Relaxed crystal structures

ScPd3H4 (Pm-3m), relaxed in r2SCAN:
{"group": "Pm-3m", "cell": {"a": 4.188}, "sites": [["Sc", "1a", 0, 0, 0], ["Pd", "3c", 0, 0.5, 0.5], ["H", "1b", 0.5, 0.5, 0.5], ["H", "3d", 0.5, 0, 0]]}

ScPdH (P4/mmm), relaxed in r2SCAN:
{"group": "P4/mmm", "cell": {"a": 3.232, "c": 3.67}, "sites": [["Sc", "1a", 0, 0, 0], ["Pd", "1d", 0.5, 0.5, 0.5], ["H", "1c", 0.5, 0.5, 0]]}

ScPd4H2 (I4/m), relaxed in r2SCAN:
{"group": "I4/m", "cell": {"a": 6.417, "c": 4.176}, "sites": [["Sc", "2a", 0, 0, 0], ["Pd", "8h", 0.2074, 0.3931, 0], ["H", "4d", 0, 0.5, 0.25]]}

ScPd2Be3 (P6/mmm), relaxed in r2SCAN:
{"group": "P6/mmm", "cell": {"a": 4.897, "c": 3.804}, "sites": [["Sc", "1a", 0, 0, 0], ["Pd", "2c", "1/3", "2/3", 0], ["Be", "3g", 0.5, 0, 0.5]]}

ScPd2Be3 (P6/mmm), relaxed in PBEsol:
{"group": "P6/mmm", "cell": {"a": 4.864, "c": 3.781}, "sites": [["Sc", "1a", 0, 0, 0], ["Pd", "2c", "1/3", "2/3", 0], ["Be", "3g", 0.5, 0, 0.5]]}

ScPd2Be2 (I4/mmm), relaxed in PBEsol:
{"group": "I4/mmm", "cell": {"a": 3.381, "c": 12.103}, "sites": [["Sc", "2a", 0, 0, 0], ["Be", "4d", 0, 0.5, 0.25], ["Pd", "4e", 0, 0, 0.3839]]}

ScPd2Be2Al (Cmmm), relaxed in r2SCAN:
{"group": "Cmmm", "cell": {"a": 4.905, "b": 8.74, "c": 3.987}, "sites": [["Sc", "2a", 0, 0, 0], ["Pd", "4i", 0, 0.3261, 0], ["Al", "2c", 0.5, 0, 0.5], ["Be", "4f", 0.25, 0.25, 0.5]]}

ScPd5Be2 (I4/mmm), relaxed in PBEsol:
{"group": "I4/mmm", "cell": {"a": 3.919, "c": 13.715}, "sites": [["Sc", "2a", 0, 0, 0], ["Pd", "2b", 0, 0, 0.5], ["Pd", "8g", 0, 0.5, 0.1482], ["Be", "4e", 0, 0, 0.2525]]}
